Relaxed crystal structures

Sc4B3Bi (P3m1), relaxed in r2SCAN:
{"group": "P3m1", "cell": {"a": 5.071, "c": 6.358}, "sites": [["Sc", "1a", 0, 0, 0], ["Sc", "1a", 0, 0, 0.4572], ["Sc", "1b", "1/3", "2/3", 0.2047], ["Sc", "1c", "2/3", "1/3", 0.8472], ["B", "3d", 0.7773, 0.2227, 0.212], ["Bi", "1b", "1/3", "2/3", 0.7034]]}

Sc4B3Bi (P321), relaxed in r2SCAN:
{"group": "P321", "cell": {"a": 5.444, "c": 11.764}, "sites": [["B", "1a", 0, 0, 0], ["B", "2d", "1/3", "2/3", 0.0028], ["B", "3e", 0.6674, 0, 0], ["Sc", "6g", 0.3352, -0.0005, 0.1453], ["Bi", "2d", "1/3", "2/3", 0.361], ["Sc", "2d", "1/3", "2/3", 0.6107]]}

Sc4B3Bi (Pcca), relaxed in r2SCAN:
{"group": "Pcca", "cell": {"a": 5.681, "b": 29.28, "c": 6.248}, "sites": [["Sc", "4c", 0, 0.0425, 0.25], ["Sc", "4c", 0, 0.7732, 0.25], ["Sc", "8f", 0.2393, 0.138, 0.0055], ["Sc", "8f", 0.2457, 0.3221, 0.121], ["Sc", "8f", 0.2496, 0.4404, 0.1251], ["B", "8f", 0.0806, 0.38, 0.874], ["B", "8f", 0.0815, 0.4999, 0.3748], ["B", "8f", 0.0826, 0.3791, 0.3754], ["Bi", "4c", 0, 0.2215, 0.25], ["Bi", "4c", 0, 0.9398, 0.25]]}

Sc4B3Bi (C2/m), relaxed in r2SCAN:
{"group": "C2/m", "cell": {"a": 6.23, "b": 6.734, "c": 25.84, "beta": 93.44}, "sites": [["B", "4i", 0.8781, 0, 0.017], ["B", "4i", 0.3804, 0, 0.0173], ["Sc", "8j", 0.1383, 0.2502, 0.0536], ["B", "4i", 0.8976, 0, 0.0888], ["B", "4i", 0.3967, 0, 0.0891], ["B", "4i", 0.1548, 0, 0.12], ["B", "4i", 0.6555, 0, 0.1232], ["Sc", "8j", 0.915, 0.2498, 0.1603], ["Bi", "4i", 0.1896, 0, 0.2578], ["Sc", "4i", 0.6887, 0, 0.255], ["Sc", "8j", 0.9629, 0.2499, 0.3505], ["Bi", "4i", 0.734, 0, 0.4354], ["Sc", "4i", 0.2372, 0, 0.448]]}

Sc4B3Bi (Cm), relaxed in r2SCAN:
{"group": "Cm", "cell": {"a": 6.363, "b": 6.726, "c": 12.858, "beta": 97.17}, "sites": [["Sc", "4b", 0.2229, 0.2496, 0.8914], ["B", "2a", 0.99, 0, 0.9752], ["B", "2a", 0.4939, 0, 0.9614], ["B", "2a", 0.2582, 0, 0.0273], ["B", "2a", 0.7545, 0, 0.0237], ["Sc", "4b", 0.0292, 0.2519, 0.1168], ["B", "2a", 0.2882, 0, 0.1576], ["Sc", "2a", 0.3285, 0, 0.3298], ["Bi", "2a", 0.8315, 0, 0.3417], ["Sc", "4b", 0.1262, 0.2499, 0.5172], ["B", "2a", 0.378, 0, 0.524], ["Sc", "2a", 0.4222, 0, 0.7005], ["Bi", "2a", 0.9239, 0, 0.7069]]}

Sc4B3Bi (Cm), relaxed in r2SCAN:
{"group": "Cm", "cell": {"a": 6.426, "b": 6.788, "c": 61.103, "beta": 91.5}, "sites": [["Sc", "4b", 0, 0.2502, 0], ["Sc", "4b", 0.2611, 0.2489, 0.0443], ["Sc", "4b", 0.0223, 0.2496, 0.0892], ["Sc", "4b", 0.2835, 0.25, 0.134], ["Sc", "4b", 0.0447, 0.2507, 0.1789], ["Sc", "4b", 0.3065, 0.2501, 0.2262], ["B", "2a", 0.2536, 0, 0.0143], ["B", "2a", 0.7543, 0, 0.0168], ["B", "2a", 0.0057, 0, 0.0296], ["B", "2a", 0.5091, 0, 0.0296], ["B", "2a", 0.0166, 0, 0.0595], ["B", "2a", 0.5133, 0, 0.0596], ["B", "2a", 0.2688, 0, 0.0745], ["B", "2a", 0.7683, 0, 0.0743], ["B", "2a", 0.2763, 0, 0.1042], ["B", "2a", 0.7758, 0, 0.104], ["B", "2a", 0.0298, 0, 0.1191], ["B", "2a", 0.5296, 0, 0.119], ["B", "2a", 0.0369, 0, 0.1488], ["B", "2a", 0.5375, 0, 0.1487], ["B", "2a", 0.2906, 0, 0.1636], ["B", "2a", 0.7912, 0, 0.1636], ["B", "2a", 0.3013, 0, 0.1935], ["B", "2a", 0.7954, 0, 0.1935], ["B", "2a", 0.0518, 0, 0.2078], ["B", "2a", 0.5517, 0, 0.2073], ["B", "2a", 0.059, 0, 0.235], ["Sc", "2a", 0.0678, 0, 0.271], ["Bi", "2a", 0.5687, 0, 0.2745], ["Sc", "4b", 0.3278, 0.25, 0.3107], ["B", "2a", 0.078, 0, 0.3113], ["Sc", "4b", 0.347, 0.25, 0.3877], ["B", "2a", 0.097, 0, 0.3876], ["Sc", "4b", 0.3661, 0.25, 0.4642], ["B", "2a", 0.1161, 0, 0.4642], ["Sc", "4b", 0.3852, 0.25, 0.5407], ["B", "2a", 0.1352, 0, 0.5407], ["Sc", "4b", 0.4043, 0.25, 0.6172], ["B", "2a", 0.1543, 0, 0.6172], ["Sc", "4b", 0.4234, 0.25, 0.6938], ["B", "2a", 0.1734, 0, 0.6938], ["Sc", "4b", 0.4425, 0.25, 0.7703], ["B", "2a", 0.1925, 0, 0.7703], ["Sc", "4b", 0.4616, 0.25, 0.8468], ["B", "2a", 0.2116, 0, 0.8469], ["Sc", "4b", 0.4807, 0.25, 0.9231], ["B", "2a", 0.2308, 0, 0.9238], ["Sc", "2a", 0.0874, 0, 0.3491], ["Bi", "2a", 0.5876, 0, 0.3498], ["Sc", "2a", 0.1066, 0, 0.4259], ["Bi", "2a", 0.6066, 0, 0.426], ["Sc", "2a", 0.1257, 0, 0.5024], ["Bi", "2a", 0.6257, 0, 0.5024], ["Sc", "2a", 0.1448, 0, 0.579], ["Bi", "2a", 0.6448, 0, 0.579], ["Sc", "2a", 0.1639, 0, 0.6555], ["Bi", "2a", 0.6639, 0, 0.6555], ["Sc", "2a", 0.1829, 0, 0.7321], ["Bi", "2a", 0.6829, 0, 0.732], ["Sc", "2a", 0.2021, 0, 0.8086], ["Bi", "2a", 0.702, 0, 0.8086], ["Sc", "2a", 0.2212, 0, 0.8852], ["Bi", "2a", 0.7211, 0, 0.8851], ["Sc", "2a", 0.2403, 0, 0.9613], ["Bi", "2a", 0.7403, 0, 0.9613]]}

Sc4B3Bi (Cmme), relaxed in r2SCAN:
{"group": "Cmme", "cell": {"a": 6.35, "b": 6.794, "c": 63.081}, "sites": [["Sc", "4e", 0.25, 0.25, 0], ["Sc", "4g", 0, 0.25, 0.0433], ["Sc", "4g", 0, 0.25, 0.1296], ["Sc", "4g", 0, 0.25, 0.3998], ["Sc", "4g", 0, 0.25, 0.5206], ["Sc", "4g", 0, 0.25, 0.6441], ["Sc", "4g", 0, 0.25, 0.7183], ["Sc", "4g", 0, 0.25, 0.7929], ["Sc", "4g", 0, 0.25, 0.8691], ["Sc", "4g", 0, 0.25, 0.9567], ["Sc", "8l", 0.25, 0, 0.1696], ["Sc", "8l", 0.25, 0, 0.2445], ["Sc", "8l", 0.25, 0, 0.3183], ["Sc", "8l", 0.25, 0, 0.4387], ["Sc", "8n", 0.2498, 0.25, 0.9133], ["B", "4g", 0, 0.25, 0.6811], ["B", "4g", 0, 0.25, 0.7555], ["B", "4g", 0, 0.25, 0.8299], ["B", "8l", 0.25, 0, 0.0289], ["B", "8l", 0.25, 0, 0.0578], ["B", "8l", 0.25, 0, 0.1148], ["B", "8m", 0, 0.0002, 0.9279], ["B", "8m", 0, 0.0001, 0.9856], ["B", "8m", 0, 0.0006, 0.101], ["Bi", "4g", 0, 0.25, 0.2074], ["Bi", "4g", 0, 0.25, 0.2813], ["Bi", "4g", 0, 0.25, 0.3524], ["Bi", "4g", 0, 0.25, 0.4731], ["Bi", "4g", 0, 0.25, 0.5957]]}

Sc4B3Bi (P-6m2), relaxed in r2SCAN:
{"group": "P-6m2", "cell": {"a": 6.425, "c": 37.207}, "sites": [["B", "1c", "1/3", "2/3", 0], ["B", "1e", "2/3", "1/3", 0], ["B", "3j", 0.8332, 0.1668, 0], ["B", "3j", 0.1667, 0.8333, 0], ["Sc", "2g", 0, 0, 0.0469], ["Sc", "6n", 0.5, 0.5, 0.0468], ["B", "2h", "1/3", "2/3", 0.0956], ["B", "2i", "2/3", "1/3", 0.0945], ["B", "6n", 0.8323, 0.1677, 0.0945], ["B", "6n", 0.1675, 0.8325, 0.0945], ["Sc", "2g", 0, 0, 0.1383], ["Sc", "6n", 0.5011, 0.4989, 0.1402], ["Bi", "2h", "1/3", "2/3", 0.2154], ["Sc", "6n", 0.8363, 0.1637, 0.2148], ["B", "2g", 0, 0, 0.2518], ["Bi", "2i", "2/3", "1/3", 0.2887], ["Sc", "6n", 0.167, 0.833, 0.2888], ["B", "2h", "1/3", "2/3", 0.3253], ["Bi", "2g", 0, 0, 0.363], ["Sc", "6n", 0.4992, 0.5008, 0.3631], ["B", "2i", "2/3", "1/3", 0.3994], ["Bi", "2h", "1/3", "2/3", 0.4332], ["Sc", "6n", 0.831, 0.169, 0.438], ["Bi", "1b", 0, 0, 0.5], ["Bi", "1f", "2/3", "1/3", 0.5]]}

Sc4B3Bi (Cmmm), relaxed in r2SCAN:
{"group": "Cmmm", "cell": {"a": 5.102, "b": 11.499, "c": 4.851}, "sites": [["B", "2a", 0, 0, 0], ["B", "4i", 0, 0.141, 0], ["Bi", "2c", 0.5, 0, 0.5], ["Sc", "4j", 0, 0.1395, 0.5], ["Sc", "4i", 0, 0.6577, 0]]}

Sc2B3 (I4/mmm), relaxed in r2SCAN:
{"group": "I4/mmm", "cell": {"a": 3.468, "c": 11.266}, "sites": [["B", "2a", 0, 0, 0], ["B", "4e", 0, 0, 0.1398], ["Sc", "4e", 0, 0, 0.3534]]}

Sc4B3Bi (P3m1), relaxed in r2SCAN:
{"group": "P3m1", "cell": {"a": 6.421, "c": 37.166}, "sites": [["B", "1b", "1/3", "2/3", 0], ["B", "1c", "2/3", "1/3", 0], ["B", "3d", 0.8334, 0.1666, 0.0003], ["B", "3d", 0.1666, 0.8334, 0.0003], ["B", "1b", "1/3", "2/3", 0.0944], ["B", "1c", "2/3", "1/3", 0.0944], ["B", "3d", 0.8339, 0.1661, 0.0955], ["B", "3d", 0.166, 0.834, 0.0955], ["B", "1b", "1/3", "2/3", 0.9055], ["B", "1c", "2/3", "1/3", 0.9045], ["B", "3d", 0.8326, 0.1674, 0.9056], ["B", "3d", 0.1675, 0.8325, 0.9056], ["Sc", "1a", 0, 0, 0.0475], ["Sc", "3d", 0.5, 0.5, 0.047], ["Sc", "1a", 0, 0, 0.9534], ["Sc", "3d", 0.5, 0.5, 0.9533], ["Sc", "1a", 0, 0, 0.141], ["Sc", "3d", 0.4998, 0.5002, 0.1388], ["Sc", "1a", 0, 0, 0.8616], ["Sc", "3d", 0.499, 0.501, 0.8598], ["Bi", "1b", "1/3", "2/3", 0.2016], ["Bi", "1c", "2/3", "1/3", 0.2013], ["Bi", "1a", 0, 0, 0.2702], ["Sc", "3d", 0.5014, 0.4986, 0.2648], ["B", "1c", "2/3", "1/3", 0.303], ["Bi", "1b", "1/3", "2/3", 0.3396], ["Sc", "3d", 0.8334, 0.1666, 0.3399], ["B", "1a", 0, 0, 0.3776], ["Bi", "1c", "2/3", "1/3", 0.414], ["Sc", "3d", 0.1664, 0.8336, 0.4141], ["B", "1b", "1/3", "2/3", 0.4505], ["Bi", "1a", 0, 0, 0.4893], ["Sc", "3d", 0.4989, 0.5011, 0.4877], ["Bi", "1c", "2/3", "1/3", 0.5619], ["Sc", "3d", 0.168, 0.832, 0.5631], ["B", "1b", "1/3", "2/3", 0.6003], ["Bi", "1a", 0, 0, 0.6373], ["Sc", "3d", 0.5006, 0.4994, 0.6368], ["B", "1c", "2/3", "1/3", 0.6737], ["Bi", "1b", "1/3", "2/3", 0.7111], ["Sc", "3d", 0.8333, 0.1667, 0.7108], ["B", "1a", 0, 0, 0.748], ["Bi", "1c", "2/3", "1/3", 0.784], ["Sc", "3d", 0.1635, 0.8365, 0.785]]}

Sc4B3Bi (Cmme), relaxed in r2SCAN:
{"group": "Cmme", "cell": {"a": 6.367, "b": 6.838, "c": 63.566}, "sites": [["Sc", "4c", 0, 0, 0], ["Sc", "4g", 0, 0.25, 0.1633], ["Sc", "4g", 0, 0.25, 0.2859], ["Sc", "4g", 0, 0.25, 0.359], ["Sc", "4g", 0, 0.25, 0.5227], ["Sc", "4g", 0, 0.25, 0.5956], ["Sc", "4g", 0, 0.25, 0.7593], ["Sc", "4g", 0, 0.25, 0.8332], ["Sc", "8l", 0.25, 0, 0.0429], ["Sc", "8l", 0.25, 0, 0.1288], ["Sc", "8l", 0.25, 0, 0.2035], ["Sc", "8l", 0.25, 0, 0.3225], ["Sc", "8l", 0.25, 0, 0.4408], ["Sc", "8m", 0, 0.0004, 0.0859], ["B", "4g", 0, 0.25, 0.0286], ["B", "4g", 0, 0.25, 0.0572], ["B", "4g", 0, 0.25, 0.1142], ["B", "4g", 0, 0.25, 0.3226], ["B", "4g", 0, 0.25, 0.5592], ["B", "4g", 0, 0.25, 0.7954], ["B", "4g", 0, 0.25, 0.8864], ["B", "4g", 0, 0.25, 0.9428], ["B", "4g", 0, 0.25, 0.9714], ["B", "8n", 0.2499, 0.25, 0.0143], ["B", "8n", 0.2497, 0.25, 0.0715], ["B", "8n", 0.2497, 0.25, 0.8998], ["Bi", "4g", 0, 0.25, 0.238], ["Bi", "4g", 0, 0.25, 0.4067], ["Bi", "4g", 0, 0.25, 0.4749], ["Bi", "4g", 0, 0.25, 0.6434], ["Bi", "4g", 0, 0.25, 0.7115]]}

Sc4B3Bi (P3), relaxed in r2SCAN:
{"group": "P3", "cell": {"a": 5.413, "c": 52.691}, "sites": [["Sc", "3d", 0.3321, 0.005, 0], ["Sc", "3d", 0.3332, 0.0004, 0.0662], ["Sc", "3d", 0.3333, -0.0001, 0.1332], ["Sc", "3d", 0.3333, -0.0001, 0.2003], ["Sc", "3d", 0.3333, -0.0001, 0.2673], ["Sc", "3d", 0.3335, -0.0005, 0.3339], ["Sc", "3d", 0.6698, 0.0021, 0.3867], ["B", "1a", 0, 0, 0.0324], ["B", "1b", "1/3", "2/3", 0.0327], ["B", "1c", "2/3", "1/3", 0.032], ["B", "3d", 0.6648, -0.0022, 0.0324], ["B", "1a", 0, 0, 0.0997], ["B", "1b", "1/3", "2/3", 0.0998], ["B", "1c", "2/3", "1/3", 0.0997], ["B", "3d", 0.6666, -0.0001, 0.0997], ["B", "1a", 0, 0, 0.1668], ["B", "1b", "1/3", "2/3", 0.1668], ["B", "1c", "2/3", "1/3", 0.1668], ["B", "3d", 0.6667, 0, 0.1668], ["B", "1a", 0, 0, 0.2338], ["B", "1b", "1/3", "2/3", 0.2338], ["B", "1c", "2/3", "1/3", 0.2338], ["B", "3d", 0.6667, 0, 0.2338], ["B", "1a", 0, 0, 0.301], ["B", "1b", "1/3", "2/3", 0.301], ["B", "1c", "2/3", "1/3", 0.3009], ["B", "3d", 0.6669, 0.0003, 0.3012], ["Bi", "1b", "1/3", "2/3", 0.4348], ["Sc", "1c", "2/3", "1/3", 0.4374], ["Bi", "1c", "2/3", "1/3", 0.493], ["Sc", "1b", "1/3", "2/3", 0.491], ["Bi", "1b", "1/3", "2/3", 0.5488], ["Sc", "1c", "2/3", "1/3", 0.5495], ["Bi", "1c", "2/3", "1/3", 0.607], ["Sc", "1b", "1/3", "2/3", 0.6064], ["Bi", "1b", "1/3", "2/3", 0.6644], ["Sc", "1c", "2/3", "1/3", 0.6647], ["Bi", "1c", "2/3", "1/3", 0.7226], ["Sc", "1b", "1/3", "2/3", 0.7222], ["Bi", "1b", "1/3", "2/3", 0.7798], ["Sc", "1c", "2/3", "1/3", 0.7805], ["Bi", "1c", "2/3", "1/3", 0.838], ["Sc", "1b", "1/3", "2/3", 0.8373], ["Bi", "1b", "1/3", "2/3", 0.8936], ["Sc", "1c", "2/3", "1/3", 0.8956], ["Bi", "1c", "2/3", "1/3", 0.9517], ["Sc", "1b", "1/3", "2/3", 0.9491], ["Sc", "1a", 0, 0, 0.4549], ["Sc", "1a", 0, 0, 0.5174], ["Sc", "1a", 0, 0, 0.5769], ["Sc", "1a", 0, 0, 0.6353], ["Sc", "1a", 0, 0, 0.6935], ["Sc", "1a", 0, 0, 0.7516], ["Sc", "1a", 0, 0, 0.8103], ["Sc", "1a", 0, 0, 0.8704], ["Sc", "1a", 0, 0, 0.9348]]}

Sc4BBi2 (P-3m1), relaxed in r2SCAN:
{"group": "P-3m1", "cell": {"a": 6.623, "c": 12.691}, "sites": [["Bi", "2d", "1/3", "2/3", 0.0045], ["Bi", "2c", 0, 0, 0.1878], ["Sc", "6i", 0.505, 0.495, 0.1773], ["B", "2d", "2/3", "1/3", 0.2888], ["Bi", "2d", "1/3", "2/3", 0.3912], ["Sc", "6i", 0.8345, 0.1655, 0.3923], ["B", "1b", 0, 0, 0.5]]}

Sc4B3Bi (Cm), relaxed in r2SCAN:
{"group": "Cm", "cell": {"a": 6.79, "b": 6.423, "c": 61.606, "beta": 91.58}, "sites": [["Sc", "2a", 0.25, 0, 0.0005], ["Sc", "2a", 0.7491, 0, 0.9993], ["Sc", "4b", 0.2607, 0.2502, 0.0444], ["Sc", "2a", 0.2713, 0, 0.0888], ["Sc", "2a", 0.7723, 0, 0.0888], ["Sc", "4b", 0.2829, 0.25, 0.1333], ["Sc", "2a", 0.2939, 0, 0.1778], ["Sc", "2a", 0.7942, 0, 0.1778], ["Sc", "4b", 0.3059, 0.25, 0.2248], ["B", "4b", 0.0035, 0.2498, 0.0157], ["B", "2a", 0.0076, 0, 0.0298], ["B", "2a", 0.5065, 0, 0.0298], ["B", "2a", 0.0142, 0, 0.0593], ["B", "2a", 0.5147, 0, 0.0593], ["B", "4b", 0.0181, 0.2503, 0.0741], ["B", "4b", 0.0255, 0.2504, 0.1036], ["B", "2a", 0.0291, 0, 0.1184], ["B", "2a", 0.5292, 0, 0.1184], ["B", "2a", 0.0366, 0, 0.1479], ["B", "2a", 0.5365, 0, 0.1478], ["B", "4b", 0.0403, 0.2497, 0.1625], ["B", "4b", 0.0477, 0.2539, 0.1922], ["B", "2a", 0.0514, 0, 0.2065], ["B", "2a", 0.551, 0, 0.2053], ["B", "2a", 0.0578, 0, 0.2331], ["Sc", "2a", 0.0677, 0, 0.2682], ["Bi", "2a", 0.5649, 0, 0.2646], ["Bi", "2a", 0.0783, 0, 0.3176], ["Sc", "2a", 0.5769, 0, 0.3133], ["Sc", "4b", 0.3367, 0.2501, 0.352], ["B", "2a", 0.5864, 0, 0.3515], ["Sc", "4b", 0.3556, 0.25, 0.4277], ["B", "2a", 0.6055, 0, 0.4276], ["Sc", "4b", 0.3747, 0.25, 0.5036], ["B", "2a", 0.6247, 0, 0.5036], ["Sc", "4b", 0.3939, 0.25, 0.5795], ["B", "2a", 0.6439, 0, 0.5795], ["Sc", "4b", 0.413, 0.25, 0.6554], ["B", "2a", 0.663, 0, 0.6554], ["Sc", "4b", 0.4321, 0.25, 0.7313], ["B", "2a", 0.6821, 0, 0.7314], ["Sc", "4b", 0.4512, 0.25, 0.8073], ["B", "2a", 0.7012, 0, 0.8073], ["Sc", "4b", 0.4702, 0.25, 0.8831], ["B", "2a", 0.7203, 0, 0.8832], ["Sc", "4b", 0.4895, 0.25, 0.9598], ["B", "2a", 0.7393, 0, 0.9594], ["Sc", "2a", 0.596, 0, 0.3896], ["Bi", "2a", 0.0961, 0, 0.3901], ["Sc", "2a", 0.6151, 0, 0.4656], ["Bi", "2a", 0.1151, 0, 0.4657], ["Sc", "2a", 0.6343, 0, 0.5415], ["Bi", "2a", 0.1343, 0, 0.5416], ["Sc", "2a", 0.6534, 0, 0.6175], ["Bi", "2a", 0.1534, 0, 0.6175], ["Sc", "2a", 0.6726, 0, 0.6934], ["Bi", "2a", 0.1726, 0, 0.6934], ["Sc", "2a", 0.6917, 0, 0.7693], ["Bi", "2a", 0.1917, 0, 0.7693], ["Sc", "2a", 0.7107, 0, 0.8452], ["Bi", "2a", 0.2107, 0, 0.8452], ["Sc", "2a", 0.7299, 0, 0.9214], ["Bi", "2a", 0.2297, 0, 0.9211]]}

Sc4B3Bi (P-1), relaxed in r2SCAN:
{"group": "P-1", "cell": {"a": 5.627, "b": 6.272, "c": 30.247, "alpha": 89.95, "beta": 86.58, "gamma": 90}, "sites": [["Sc", "2i", 0.0296, 0.3716, 0.34], ["Sc", "2i", 0.0545, 0.8764, 0.2639], ["Sc", "2i", 0.1048, 0.125, 0.9528], ["Sc", "2i", 0.1051, 0.6249, 0.9528], ["Sc", "2i", 0.1375, 0.1255, 0.8414], ["Sc", "2i", 0.1425, 0.6255, 0.8414], ["Sc", "2i", 0.2308, 0.6244, 0.5548], ["Sc", "2i", 0.2341, 0.1249, 0.5547], ["Sc", "2i", 0.268, 0.625, 0.4431], ["Sc", "2i", 0.2686, 0.1252, 0.4428], ["Sc", "2i", 0.3592, 0.1248, 0.1615], ["Sc", "2i", 0.3593, 0.6244, 0.1612], ["Sc", "2i", 0.395, 0.1249, 0.047], ["Sc", "2i", 0.3951, 0.6252, 0.047], ["Sc", "2i", 0.4029, 0.6276, 0.736], ["Sc", "2i", 0.4269, 0.1235, 0.6602], ["B", "2i", 0.0467, 0.1249, 0.1041], ["B", "2i", 0.0468, 0.6246, 0.1041], ["B", "2i", 0.0824, 0.8751, 0.4997], ["B", "2i", 0.0827, 0.3748, 0.5], ["B", "2i", 0.2106, 0.3747, 0.1054], ["B", "2i", 0.2118, 0.8748, 0.1051], ["B", "2i", 0.2924, 0.375, 0.8948], ["B", "2i", 0.2924, 0.8754, 0.8948], ["B", "2i", 0.417, 0.875, 0.5002], ["B", "2i", 0.418, 0.375, 0.4997], ["B", "2i", 0.4564, 0.1251, 0.8957], ["B", "2i", 0.4572, 0.6253, 0.896], ["Bi", "2i", 0.0678, 0.8721, 0.3621], ["Bi", "2i", 0.1061, 0.3762, 0.2417], ["Bi", "2i", 0.4402, 0.1274, 0.7584], ["Bi", "2i", 0.4795, 0.624, 0.6379]]}
